Relaxed structures from a DFT study of these cases:
- the reaction Mo(CO)6 → Mo(CO)5* + CO on TiN(111), with a full layer of O in the places of the next N, and H on one O in three
- Mo(CO)6 adsorbed on TiN(111), with a full layer of O in the places of the next N, and H on one O in three

They can include metastable forms and reference structures, such as a clean host or a free molecule. Learned potentials proposed many of the starting structures, and made any amorphous part.

A slab (C6H4MoN36O30Ti48), relaxed in r2SCAN+rVV10 with the first 48 atoms held:
125
Lattice="10.3475 0 0 -5.1737 8.9612 0 0 0 32.5" pbc="T T F"
O 1.725 0 6
O 6.898 0 6
O -0.862 1.494 6
O 4.312 1.494 6
O 1.725 2.987 6
O 6.898 2.987 6
O -0.862 4.481 6
O 4.312 4.481 6
O -3.449 5.974 6
O 1.725 5.974 6
O -0.862 7.468 6
O 4.312 7.468 6
Ti 3.449 0 6.95
Ti 8.623 0 6.95
Ti 0.862 1.494 6.95
Ti 6.036 1.494 6.95
Ti -1.725 2.987 6.95
Ti 3.449 2.987 6.95
Ti 0.862 4.481 6.95
Ti 6.036 4.481 6.95
Ti -1.725 5.974 6.95
Ti 3.449 5.974 6.95
Ti -4.312 7.468 6.95
Ti 0.862 7.468 6.95
N 0 0 8.17
N 5.174 0 8.17
N 2.587 1.494 8.17
N 7.761 1.494 8.17
N 0 2.987 8.17
N 5.174 2.987 8.17
N -2.587 4.481 8.17
N 2.587 4.481 8.17
N 0 5.974 8.17
N 5.174 5.974 8.17
N -2.587 7.468 8.17
N 2.587 7.468 8.17
Ti 1.725 0 9.389
Ti 6.898 0 9.389
Ti -0.862 1.494 9.389
Ti 4.312 1.494 9.389
Ti 1.725 2.987 9.389
Ti 6.898 2.987 9.389
Ti -0.862 4.481 9.389
Ti 4.312 4.481 9.389
Ti -3.449 5.974 9.389
Ti 1.725 5.974 9.389
Ti -0.862 7.468 9.389
Ti 4.312 7.468 9.389
N 0.86 1.497 10.612
N 6.034 1.496 10.613
N -1.721 2.986 10.613
N 3.454 2.986 10.612
N 0.859 4.476 10.611
N 6.034 4.476 10.612
N -1.728 5.977 10.613
N 3.447 5.978 10.612
N -4.307 7.468 10.613
N 0.866 7.467 10.612
N -1.726 8.957 10.612
N 3.447 8.958 10.612
Ti 2.585 1.491 11.831
Ti 7.759 1.492 11.835
Ti 2.586 4.479 11.829
Ti 7.76 4.478 11.833
Ti -0.002 5.974 11.831
Ti 5.174 5.973 11.831
Ti -5.174 8.96 11.834
Ti 0 8.959 11.834
Ti -0.001 2.987 11.852
Ti 5.175 2.987 11.852
Ti -2.587 7.468 11.852
Ti 2.587 7.469 11.852
N -0.858 1.502 13.068
N 4.317 1.501 13.066
N 1.711 2.986 13.064
N 6.886 2.986 13.069
N -0.857 4.469 13.067
N 4.318 4.469 13.064
N -3.444 5.983 13.068
N 1.729 5.983 13.064
N -0.876 7.467 13.068
N 4.299 7.467 13.067
N -3.443 8.949 13.068
N 1.73 8.95 13.069
Ti 0.902 1.422 14.248
Ti 3.366 2.986 14.244
Ti 6.076 4.549 14.25
Ti 0.903 4.55 14.247
Ti -1.684 5.9 14.249
Ti 3.49 5.902 14.245
Ti 0.78 7.467 14.248
Ti 5.952 7.467 14.249
Ti 3.49 0.07 14.25
Ti 8.661 0.069 14.253
Ti 6.076 1.423 14.251
Ti 8.541 2.985 14.25
O 2.587 1.492 15.268
O 7.76 1.491 15.284
O 2.585 4.479 15.264
O 7.759 4.478 15.274
O 0 5.971 15.268
O 5.172 5.972 15.268
O -0.001 8.959 15.274
O 5.172 8.96 15.274
O 0.005 2.989 15.364
O 5.166 2.989 15.364
O -2.588 7.466 15.38
O 2.586 7.459 15.365
H 0.02 2.997 16.328
H 5.141 2.998 16.328
H 2.583 7.435 16.328
H -2.589 7.464 16.342
O -0.349 2.795 18.253
O 5.427 2.801 18.265
O 2.541 7.822 18.261
C -1.178 2.325 18.883
C 6.257 2.329 18.894
C 2.539 8.776 18.891
Mo 7.717 1.493 20.062
C 9.174 0.649 21.243
C 7.733 3.178 21.245
C 6.268 0.653 21.259
O 5.468 0.182 21.921
O 9.982 0.179 21.897
O 7.748 4.114 21.897

A slab (C6H4MoN36O30Ti48), relaxed in r2SCAN+rVV10 with the first 48 atoms held:
125
Lattice="10.3475 0 0 -5.1737 8.9612 0 0 0 32.5" pbc="T T F"
O 1.725 0 6
O 6.898 0 6
O -0.862 1.494 6
O 4.312 1.494 6
O 1.725 2.987 6
O 6.898 2.987 6
O -0.862 4.481 6
O 4.312 4.481 6
O -3.449 5.974 6
O 1.725 5.974 6
O -0.862 7.468 6
O 4.312 7.468 6
Ti 3.449 0 6.95
Ti 8.623 0 6.95
Ti 0.862 1.494 6.95
Ti 6.036 1.494 6.95
Ti -1.725 2.987 6.95
Ti 3.449 2.987 6.95
Ti 0.862 4.481 6.95
Ti 6.036 4.481 6.95
Ti -1.725 5.974 6.95
Ti 3.449 5.974 6.95
Ti -4.312 7.468 6.95
Ti 0.862 7.468 6.95
N 0 0 8.17
N 5.174 0 8.17
N 2.587 1.494 8.17
N 7.761 1.494 8.17
N 0 2.987 8.17
N 5.174 2.987 8.17
N -2.587 4.481 8.17
N 2.587 4.481 8.17
N 0 5.974 8.17
N 5.174 5.974 8.17
N -2.587 7.468 8.17
N 2.587 7.468 8.17
Ti 1.725 0 9.389
Ti 6.898 0 9.389
Ti -0.862 1.494 9.389
Ti 4.312 1.494 9.389
Ti 1.725 2.987 9.389
Ti 6.898 2.987 9.389
Ti -0.862 4.481 9.389
Ti 4.312 4.481 9.389
Ti -3.449 5.974 9.389
Ti 1.725 5.974 9.389
Ti -0.862 7.468 9.389
Ti 4.312 7.468 9.389
N 0.86 1.497 10.612
N 6.034 1.496 10.613
N -1.721 2.986 10.613
N 3.454 2.986 10.612
N 0.859 4.476 10.611
N 6.034 4.476 10.612
N -1.728 5.977 10.613
N 3.447 5.978 10.612
N -4.307 7.468 10.612
N 0.866 7.467 10.612
N -1.726 8.957 10.612
N 3.447 8.958 10.612
Ti 2.585 1.491 11.831
Ti 7.759 1.492 11.835
Ti 2.587 4.479 11.828
Ti 7.76 4.478 11.833
Ti -0.002 5.974 11.831
Ti 5.174 5.973 11.831
Ti -5.174 8.96 11.834
Ti 0.001 8.959 11.834
Ti -0.001 2.987 11.852
Ti 5.175 2.987 11.852
Ti -2.587 7.468 11.852
Ti 2.587 7.469 11.852
N -0.858 1.502 13.068
N 4.317 1.501 13.066
N 1.712 2.986 13.064
N 6.886 2.986 13.069
N -0.858 4.469 13.066
N 4.318 4.469 13.064
N -3.444 5.983 13.068
N 1.729 5.983 13.064
N -0.876 7.467 13.068
N 4.299 7.467 13.066
N -3.443 8.949 13.068
N 1.73 8.95 13.069
Ti 0.902 1.421 14.248
Ti 3.366 2.986 14.245
Ti 6.076 4.549 14.249
Ti 0.902 4.55 14.246
Ti -1.684 5.9 14.249
Ti 3.49 5.901 14.245
Ti 0.781 7.467 14.248
Ti 5.952 7.467 14.249
Ti 3.49 0.07 14.25
Ti 8.661 0.069 14.252
Ti 6.076 1.422 14.251
Ti 8.541 2.985 14.251
O 2.586 1.492 15.268
O 7.76 1.491 15.284
O 2.585 4.479 15.264
O 7.758 4.478 15.274
O 0 5.971 15.268
O 5.172 5.972 15.268
O -0.001 8.959 15.274
O 5.172 8.96 15.274
O 0.005 2.989 15.364
O 5.167 2.989 15.364
O -2.588 7.466 15.38
O 2.586 7.458 15.364
H 0.03 2.997 16.327
H 5.151 2.999 16.328
H 2.587 7.432 16.327
H -2.589 7.464 16.342
O 5.546 2.821 18.249
O -0.236 2.774 18.258
O 2.618 7.807 18.253
C -1.069 2.303 18.884
C 6.368 2.334 18.876
C 2.624 8.764 18.878
Mo 7.812 1.48 20.049
C 9.258 0.625 21.24
C 6.344 0.652 21.232
C 7.826 3.165 21.233
O 5.527 0.193 21.882
O 10.061 0.15 21.895
O 7.837 4.099 21.887

A slab (C6H4MoN36O30Ti48), relaxed in r2SCAN+rVV10 with the first 48 atoms held:
125
Lattice="10.3475 0 0 -5.1737 8.9612 0 0 0 32.5" pbc="T T F"
O 1.725 0 6
O 6.898 0 6
O -0.862 1.494 6
O 4.312 1.494 6
O 1.725 2.987 6
O 6.898 2.987 6
O -0.862 4.481 6
O 4.312 4.481 6
O -3.449 5.974 6
O 1.725 5.974 6
O -0.862 7.468 6
O 4.312 7.468 6
Ti 3.449 0 6.95
Ti 8.623 0 6.95
Ti 0.862 1.494 6.95
Ti 6.036 1.494 6.95
Ti -1.725 2.987 6.95
Ti 3.449 2.987 6.95
Ti 0.862 4.481 6.95
Ti 6.036 4.481 6.95
Ti -1.725 5.974 6.95
Ti 3.449 5.974 6.95
Ti -4.312 7.468 6.95
Ti 0.862 7.468 6.95
N 0 0 8.17
N 5.174 0 8.17
N 2.587 1.494 8.17
N 7.761 1.494 8.17
N 0 2.987 8.17
N 5.174 2.987 8.17
N -2.587 4.481 8.17
N 2.587 4.481 8.17
N 0 5.974 8.17
N 5.174 5.974 8.17
N -2.587 7.468 8.17
N 2.587 7.468 8.17
Ti 1.725 0 9.389
Ti 6.898 0 9.389
Ti -0.862 1.494 9.389
Ti 4.312 1.494 9.389
Ti 1.725 2.987 9.389
Ti 6.898 2.987 9.389
Ti -0.862 4.481 9.389
Ti 4.312 4.481 9.389
Ti -3.449 5.974 9.389
Ti 1.725 5.974 9.389
Ti -0.862 7.468 9.389
Ti 4.312 7.468 9.389
N 0.86 1.497 10.612
N 6.034 1.497 10.613
N -1.72 2.987 10.613
N 3.453 2.986 10.613
N 0.86 4.476 10.612
N 6.034 4.476 10.612
N -1.727 5.978 10.612
N 3.447 5.977 10.611
N -4.307 7.467 10.613
N 0.866 7.467 10.612
N -1.727 8.957 10.612
N 3.447 8.957 10.611
Ti 2.586 1.492 11.834
Ti 7.76 1.493 11.832
Ti -2.587 4.479 11.834
Ti 2.587 4.479 11.833
Ti -0.002 5.973 11.833
Ti 5.173 5.972 11.832
Ti 2.587 7.468 11.849
Ti -5.173 8.96 11.832
Ti -0.001 8.96 11.833
Ti 0.001 2.988 11.85
Ti 5.175 2.987 11.851
Ti -2.588 7.468 11.85
N -0.856 1.504 13.067
N 4.316 1.502 13.068
N 1.713 2.986 13.068
N 6.886 2.986 13.068
N -0.857 4.469 13.068
N 4.318 4.467 13.067
N -3.444 5.982 13.068
N 1.73 5.984 13.064
N -0.877 7.467 13.067
N 4.298 7.467 13.064
N 1.731 8.949 13.064
N -3.444 8.95 13.068
Ti 8.662 0.068 14.246
Ti 6.076 1.422 14.245
Ti 0.902 4.549 14.246
Ti 3.489 5.904 14.245
Ti 0.781 7.466 14.245
Ti 5.954 7.467 14.244
Ti 3.489 0.068 14.253
Ti 0.903 1.422 14.252
Ti 3.368 2.986 14.251
Ti 8.541 2.986 14.251
Ti 6.074 4.549 14.252
Ti -1.685 5.902 14.252
O 10.343 0 15.265
O 2.586 1.492 15.27
O 7.763 1.489 15.266
O 2.589 4.481 15.265
O 7.759 4.479 15.27
O -0.001 5.975 15.266
O 5.17 5.97 15.265
O -0.001 8.956 15.265
O 0.003 2.991 15.383
O 5.176 2.98 15.383
O -2.595 7.466 15.383
O 2.586 7.466 15.38
H 5.195 2.944 16.345
H 0.025 3.027 16.345
H -2.639 7.465 16.345
H 2.587 7.465 16.348
O 6.336 0.965 17.863
O 1.179 4.992 17.87
O 5.455 7.464 17.855
C 6.872 0.051 18.282
C 1.709 5.909 18.292
C 4.397 7.465 18.277
Mo 2.607 7.467 19.322
C 3.447 6.043 20.527
C 0.958 7.465 20.532
C 3.437 8.915 20.505
O 9.07 0.758 21.172
O 3.912 5.258 21.213
O 0.046 7.462 21.219

A slab (C6H4MoN36O30Ti48), relaxed in r2SCAN+rVV10 with the first 48 atoms held:
125
Lattice="10.3475 0 0 -5.1737 8.9612 0 0 0 32.5" pbc="T T F"
O 1.725 0 6
O 6.898 0 6
O -0.862 1.494 6
O 4.312 1.494 6
O 1.725 2.987 6
O 6.898 2.987 6
O -0.862 4.481 6
O 4.312 4.481 6
O -3.449 5.974 6
O 1.725 5.974 6
O -0.862 7.468 6
O 4.312 7.468 6
Ti 3.449 0 6.95
Ti 8.623 0 6.95
Ti 0.862 1.494 6.95
Ti 6.036 1.494 6.95
Ti -1.725 2.987 6.95
Ti 3.449 2.987 6.95
Ti 0.862 4.481 6.95
Ti 6.036 4.481 6.95
Ti -1.725 5.974 6.95
Ti 3.449 5.974 6.95
Ti -4.312 7.468 6.95
Ti 0.862 7.468 6.95
N 0 0 8.17
N 5.174 0 8.17
N 2.587 1.494 8.17
N 7.761 1.494 8.17
N 0 2.987 8.17
N 5.174 2.987 8.17
N -2.587 4.481 8.17
N 2.587 4.481 8.17
N 0 5.974 8.17
N 5.174 5.974 8.17
N -2.587 7.468 8.17
N 2.587 7.468 8.17
Ti 1.725 0 9.389
Ti 6.898 0 9.389
Ti -0.862 1.494 9.389
Ti 4.312 1.494 9.389
Ti 1.725 2.987 9.389
Ti 6.898 2.987 9.389
Ti -0.862 4.481 9.389
Ti 4.312 4.481 9.389
Ti -3.449 5.974 9.389
Ti 1.725 5.974 9.389
Ti -0.862 7.468 9.389
Ti 4.312 7.468 9.389
N 0.86 1.497 10.613
N 6.034 1.497 10.612
N -1.72 2.987 10.613
N 3.453 2.986 10.613
N 0.86 4.476 10.612
N 6.034 4.476 10.612
N -1.727 5.977 10.612
N 3.447 5.977 10.611
N -4.307 7.467 10.612
N 0.866 7.467 10.612
N -1.728 8.957 10.612
N 3.447 8.957 10.611
Ti 2.585 1.492 11.834
Ti 7.759 1.493 11.833
Ti 2.587 4.479 11.833
Ti 7.761 4.479 11.834
Ti -0.002 5.973 11.833
Ti 5.172 5.972 11.832
Ti 2.587 7.467 11.849
Ti -5.174 8.96 11.833
Ti -0.001 8.959 11.832
Ti 0.001 2.988 11.85
Ti 5.175 2.986 11.851
Ti -2.588 7.467 11.85
N -0.857 1.504 13.066
N 4.316 1.501 13.067
N 1.713 2.986 13.068
N 6.886 2.987 13.068
N -0.857 4.469 13.069
N 4.318 4.467 13.068
N -3.444 5.981 13.068
N 1.729 5.983 13.065
N -0.877 7.466 13.067
N 4.298 7.466 13.064
N -3.443 8.95 13.067
N 1.73 8.949 13.064
Ti 8.661 0.068 14.245
Ti 0.902 1.422 14.25
Ti 6.076 1.422 14.244
Ti 0.902 4.548 14.247
Ti 3.489 5.903 14.245
Ti 0.781 7.466 14.245
Ti 5.954 7.466 14.245
Ti 3.489 0.068 14.253
Ti 3.368 2.986 14.252
Ti 8.542 2.985 14.251
Ti 6.074 4.549 14.255
Ti -1.685 5.903 14.253
O 10.343 -0.001 15.265
O 2.585 1.491 15.27
O 7.763 1.488 15.265
O 2.589 4.481 15.266
O 7.759 4.478 15.27
O -0.001 5.976 15.266
O 5.169 5.971 15.267
O -0.001 8.956 15.266
O 0.002 2.988 15.383
O 5.176 2.978 15.384
O -2.595 7.466 15.383
O 2.586 7.466 15.379
H 5.195 2.937 16.346
H 0.02 3.009 16.346
H -2.639 7.466 16.345
H 2.586 7.463 16.347
O 6.339 0.987 17.873
O 1.162 4.973 17.85
O 5.461 7.47 17.879
C 6.866 0.059 18.272
C 1.69 5.897 18.258
C 4.393 7.463 18.277
Mo 2.586 7.453 19.296
C 3.413 6.017 20.493
C 0.926 7.441 20.489
C 3.4 8.875 20.519
O 9.022 0.696 21.22
O 3.871 5.229 21.18
O 0.012 7.431 21.173

A slab (C6H4MoN36O30Ti48), relaxed in r2SCAN+rVV10 with the first 48 atoms held:
125
Lattice="10.3475 0 0 -5.1737 8.9612 0 0 0 32.5" pbc="T T F"
O 1.725 0 6
O 6.898 0 6
O -0.862 1.494 6
O 4.312 1.494 6
O 1.725 2.987 6
O 6.898 2.987 6
O -0.862 4.481 6
O 4.312 4.481 6
O -3.449 5.974 6
O 1.725 5.974 6
O -0.862 7.468 6
O 4.312 7.468 6
Ti 3.449 0 6.95
Ti 8.623 0 6.95
Ti 0.862 1.494 6.95
Ti 6.036 1.494 6.95
Ti -1.725 2.987 6.95
Ti 3.449 2.987 6.95
Ti 0.862 4.481 6.95
Ti 6.036 4.481 6.95
Ti -1.725 5.974 6.95
Ti 3.449 5.974 6.95
Ti -4.312 7.468 6.95
Ti 0.862 7.468 6.95
N 0 0 8.17
N 5.174 0 8.17
N 2.587 1.494 8.17
N 7.761 1.494 8.17
N 0 2.987 8.17
N 5.174 2.987 8.17
N -2.587 4.481 8.17
N 2.587 4.481 8.17
N 0 5.974 8.17
N 5.174 5.974 8.17
N -2.587 7.468 8.17
N 2.587 7.468 8.17
Ti 1.725 0 9.389
Ti 6.898 0 9.389
Ti -0.862 1.494 9.389
Ti 4.312 1.494 9.389
Ti 1.725 2.987 9.389
Ti 6.898 2.987 9.389
Ti -0.862 4.481 9.389
Ti 4.312 4.481 9.389
Ti -3.449 5.974 9.389
Ti 1.725 5.974 9.389
Ti -0.862 7.468 9.389
Ti 4.312 7.468 9.389
N 0.86 1.497 10.612
N 6.034 1.497 10.612
N -1.721 2.987 10.612
N 3.454 2.987 10.612
N 0.86 4.476 10.612
N 6.033 4.476 10.612
N -1.727 5.977 10.612
N 3.447 5.977 10.612
N -4.308 7.467 10.612
N 0.867 7.467 10.612
N -1.727 8.957 10.612
N 3.447 8.957 10.612
Ti 2.585 1.493 11.832
Ti 7.759 1.492 11.834
Ti 2.587 4.478 11.834
Ti 7.76 4.479 11.833
Ti -0.001 5.974 11.833
Ti 5.173 5.973 11.833
Ti -2.587 7.468 11.848
Ti -5.174 8.96 11.833
Ti 0 8.959 11.833
Ti 0 2.988 11.85
Ti 5.174 2.987 11.851
Ti 2.587 7.468 11.85
N -0.857 1.504 13.067
N 4.317 1.502 13.066
N 1.711 2.987 13.068
N 6.884 2.986 13.068
N -0.857 4.469 13.067
N 4.317 4.468 13.068
N -3.445 5.982 13.066
N 1.731 5.983 13.067
N -0.874 7.467 13.065
N 4.299 7.467 13.067
N 1.731 8.949 13.067
N -3.444 8.951 13.065
Ti 3.487 0.066 14.245
Ti 6.076 1.421 14.249
Ti 3.367 2.985 14.25
Ti 8.54 2.986 14.25
Ti -1.686 5.905 14.245
Ti 3.49 5.902 14.25
Ti 5.957 7.466 14.246
Ti 8.663 0.069 14.25
Ti 0.902 1.423 14.25
Ti 0.901 4.55 14.251
Ti 6.075 4.548 14.253
Ti 0.782 7.467 14.25
O 0.002 0 15.265
O 2.583 1.488 15.266
O 7.76 1.491 15.268
O 2.585 4.478 15.268
O 7.758 4.481 15.267
O -0.001 5.976 15.266
O 5.176 5.971 15.267
O -0.003 8.955 15.266
O -0.004 2.99 15.383
O 5.17 2.98 15.383
O -2.587 7.468 15.382
O 2.592 7.466 15.383
H 5.15 2.943 16.345
H -0.024 3.02 16.345
H -2.583 7.475 16.35
H 2.625 7.467 16.345
O 4.062 1.061 17.845
O -1.131 5.066 17.892
O 4.947 7.521 17.887
C 3.531 0.145 18.267
C -1.652 5.993 18.304
C -4.339 7.539 18.302
Mo -2.536 7.564 19.327
C 1.822 0.055 20.513
C -0.875 7.579 20.517
C -3.346 6.154 20.567
O 1.375 0.856 21.193
O 0.04 7.586 21.201
O 6.559 5.38 21.28

A slab (C6H4MoN36O30Ti48), relaxed in r2SCAN+rVV10 with the first 48 atoms held:
125
Lattice="10.3475 0 0 -5.1737 8.9612 0 0 0 32.5" pbc="T T F"
O 1.725 0 6
O 6.898 0 6
O -0.862 1.494 6
O 4.312 1.494 6
O 1.725 2.987 6
O 6.898 2.987 6
O -0.862 4.481 6
O 4.312 4.481 6
O -3.449 5.974 6
O 1.725 5.974 6
O -0.862 7.468 6
O 4.312 7.468 6
Ti 3.449 0 6.95
Ti 8.623 0 6.95
Ti 0.862 1.494 6.95
Ti 6.036 1.494 6.95
Ti -1.725 2.987 6.95
Ti 3.449 2.987 6.95
Ti 0.862 4.481 6.95
Ti 6.036 4.481 6.95
Ti -1.725 5.974 6.95
Ti 3.449 5.974 6.95
Ti -4.312 7.468 6.95
Ti 0.862 7.468 6.95
N 0 0 8.17
N 5.174 0 8.17
N 2.587 1.494 8.17
N 7.761 1.494 8.17
N 0 2.987 8.17
N 5.174 2.987 8.17
N -2.587 4.481 8.17
N 2.587 4.481 8.17
N 0 5.974 8.17
N 5.174 5.974 8.17
N -2.587 7.468 8.17
N 2.587 7.468 8.17
Ti 1.725 0 9.389
Ti 6.898 0 9.389
Ti -0.862 1.494 9.389
Ti 4.312 1.494 9.389
Ti 1.725 2.987 9.389
Ti 6.898 2.987 9.389
Ti -0.862 4.481 9.389
Ti 4.312 4.481 9.389
Ti -3.449 5.974 9.389
Ti 1.725 5.974 9.389
Ti -0.862 7.468 9.389
Ti 4.312 7.468 9.389
N 0.861 1.497 10.612
N 6.033 1.497 10.612
N -1.72 2.986 10.612
N 3.453 2.986 10.613
N 0.86 4.476 10.612
N 6.033 4.477 10.612
N -1.727 5.978 10.612
N 3.446 5.977 10.613
N -4.307 7.467 10.612
N 0.867 7.468 10.613
N -1.727 8.958 10.612
N 3.447 8.957 10.612
Ti 2.585 1.493 11.835
Ti 7.759 1.491 11.831
Ti 2.586 4.479 11.834
Ti 7.76 4.479 11.828
Ti 0 5.974 11.831
Ti 5.171 5.974 11.831
Ti -5.173 8.96 11.833
Ti 0 8.96 11.833
Ti 0.001 2.986 11.852
Ti 5.173 2.987 11.852
Ti -2.587 7.469 11.852
Ti 2.588 7.468 11.852
N -0.857 1.501 13.066
N 4.316 1.502 13.068
N 1.712 2.986 13.069
N 6.885 2.986 13.064
N -0.856 4.469 13.064
N 4.316 4.469 13.066
N -3.444 5.983 13.064
N 1.73 5.984 13.068
N -0.875 7.467 13.067
N 4.298 7.466 13.068
N 1.73 8.949 13.068
N -3.444 8.951 13.069
Ti 8.664 0.069 14.249
Ti 6.076 1.421 14.249
Ti 3.368 2.985 14.249
Ti 8.539 2.985 14.243
Ti 0.903 4.548 14.249
Ti 6.076 4.55 14.246
Ti -1.684 5.901 14.246
Ti 3.49 5.899 14.25
Ti 0.778 7.466 14.249
Ti 5.954 7.468 14.248
Ti 3.488 0.069 14.252
Ti 0.903 1.423 14.253
O 2.586 1.491 15.284
O 7.76 1.492 15.268
O 2.585 4.477 15.275
O 7.759 4.478 15.265
O -0.002 5.971 15.268
O 5.174 5.971 15.268
O -0.001 8.96 15.274
O 5.173 8.959 15.275
O -0.009 2.989 15.363
O 5.178 2.988 15.364
O -2.587 7.459 15.364
O 2.586 7.467 15.38
H -0.044 3.015 16.326
H 5.184 3.005 16.327
H -2.6 7.447 16.328
H 2.588 7.472 16.342
O 4.707 2.935 18.237
O -2.778 7.969 18.23
O 0.166 2.988 18.271
C 0.988 2.496 18.896
C 3.884 2.46 18.873
C -2.766 8.921 18.862
Mo 2.433 1.627 20.05
C 0.965 0.795 21.231
C 3.89 0.753 21.217
C 2.467 3.301 21.249
O 0.144 0.335 21.876
O 4.701 0.269 21.855
O 2.488 4.234 21.904

A slab (C5H4MoN36O29Ti48), relaxed in r2SCAN+rVV10 with the first 48 atoms held:
123
Lattice="10.3475 0 0 -5.1737 8.9612 0 0 0 32.5" pbc="T T F"
O 1.725 0 6
O 6.898 0 6
O -0.862 1.494 6
O 4.312 1.494 6
O 1.725 2.987 6
O 6.898 2.987 6
O -0.862 4.481 6
O 4.312 4.481 6
O -3.449 5.974 6
O 1.725 5.974 6
O -0.862 7.468 6
O 4.312 7.468 6
Ti 3.449 0 6.95
Ti 8.623 0 6.95
Ti 0.862 1.494 6.95
Ti 6.036 1.494 6.95
Ti -1.725 2.987 6.95
Ti 3.449 2.987 6.95
Ti 0.862 4.481 6.95
Ti 6.036 4.481 6.95
Ti -1.725 5.974 6.95
Ti 3.449 5.974 6.95
Ti -4.312 7.468 6.95
Ti 0.862 7.468 6.95
N 0 0 8.17
N 5.174 0 8.17
N 2.587 1.494 8.17
N 7.761 1.494 8.17
N 0 2.987 8.17
N 5.174 2.987 8.17
N -2.587 4.481 8.17
N 2.587 4.481 8.17
N 0 5.974 8.17
N 5.174 5.974 8.17
N -2.587 7.468 8.17
N 2.587 7.468 8.17
Ti 1.725 0 9.389
Ti 6.898 0 9.389
Ti -0.862 1.494 9.389
Ti 4.312 1.494 9.389
Ti 1.725 2.987 9.389
Ti 6.898 2.987 9.389
Ti -0.862 4.481 9.389
Ti 4.312 4.481 9.389
Ti -3.449 5.974 9.389
Ti 1.725 5.974 9.389
Ti -0.862 7.468 9.389
Ti 4.312 7.468 9.389
N 0.863 1.497 10.614
N 6.034 1.497 10.611
N -1.717 2.986 10.611
N 3.451 2.985 10.614
N 0.861 4.477 10.612
N 6.031 4.475 10.61
N -1.726 5.981 10.611
N 3.445 5.974 10.614
N -4.308 7.467 10.612
N 0.866 7.469 10.612
N -1.728 8.96 10.614
N 3.449 8.956 10.612
Ti 0.005 0 11.837
Ti 5.17 0.003 11.836
Ti 2.585 1.494 11.844
Ti 7.759 1.491 11.823
Ti -2.588 4.481 11.82
Ti 2.584 4.471 11.844
Ti 0.001 5.975 11.828
Ti 5.171 5.975 11.828
Ti 2.587 7.466 11.848
Ti 0.007 2.985 11.855
Ti 5.17 2.985 11.853
Ti -2.587 7.472 11.852
N -0.858 1.5 13.063
N 4.315 1.504 13.074
N 1.714 2.983 13.08
N 6.884 2.985 13.055
N -0.856 4.472 13.06
N 4.314 4.468 13.068
N -3.443 5.986 13.059
N 1.731 5.983 13.069
N -0.873 7.464 13.064
N 4.296 7.464 13.067
N 1.732 8.948 13.065
N -3.445 8.953 13.072
Ti 3.484 0.056 14.241
Ti 6.076 1.422 14.246
Ti 8.539 2.986 14.233
Ti 6.076 4.551 14.237
Ti -1.686 5.9 14.249
Ti 5.954 7.465 14.246
Ti 8.662 0.069 14.253
Ti 0.898 1.432 14.253
Ti 3.375 2.981 14.263
Ti 0.905 4.547 14.253
Ti 3.489 5.899 14.259
Ti 0.782 7.463 14.253
O 5.18 0.003 15.25
O 7.761 1.495 15.255
O 2.582 4.477 15.274
O 7.759 4.476 15.25
O -0.005 5.972 15.259
O 5.177 5.969 15.256
O 5.17 8.956 15.255
O 2.588 1.466 15.377
O -0.029 3 15.357
O 5.202 2.995 15.357
O -2.589 7.453 15.366
O 2.586 7.466 15.383
H -0.109 3.081 16.316
H 5.284 3.07 16.316
H -2.591 7.491 16.333
H 2.581 7.464 16.348
Mo 2.594 1.24 17.758
C -4.096 8.797 17.847
C -1.066 8.793 17.842
C 1.22 2.69 18.038
C 3.982 2.676 18.047
O -0.227 8.056 18.088
O 5.412 8.063 18.105
O 0.451 3.508 18.297
O 4.757 3.485 18.315
C 2.592 1.057 19.705
O 2.588 0.952 20.85
